Relaxed structures: NiIn with Zn on 6 of 12 Ni sites and Bi on 1 of 12 In sites

The cell and atoms relaxed within their starting symmetry. The learned potential PET-MAD chose the sites of any additives.

The crystal (BiIn11Ni6Zn6), relaxed in r2SCAN:
{"group": "Cm", "cell": {"a": 10.904, "b": 8.986, "c": 10.359, "beta": 115.62}, "sites": [["Bi", "2a", 0.0107, 0, 0.9978], ["In", "2a", 0.0091, 0, 0.4944], ["In", "2a", 0.4884, 0, 0.0049], ["In", "2a", 0.4954, 0, 0.5096], ["In", "4b", 0.1481, 0.2333, 0.3355], ["In", "4b", 0.1498, 0.2352, 0.8352], ["In", "4b", 0.351, 0.2365, 0.1622], ["In", "4b", 0.3518, 0.2346, 0.661], ["Ni", "2a", 0.0294, 0.5, 0.2745], ["Ni", "2a", 0.0297, 0.5, 0.7736], ["Ni", "2a", 0.2507, 0, 0.499], ["Ni", "2a", 0.2533, 0, 0.0027], ["Ni", "2a", 0.4638, 0.5, 0.2277], ["Ni", "2a", 0.4673, 0.5, 0.7213], ["Zn", "2a", 0.2389, 0.5, 0.9997], ["Zn", "2a", 0.2476, 0.5, 0.7473], ["Zn", "2a", 0.2476, 0.5, 0.2506], ["Zn", "2a", 0.2494, 0.5, 0.4988], ["Zn", "2a", 0.2498, 0, 0.7488], ["Zn", "2a", 0.2676, 0, 0.2616]]}
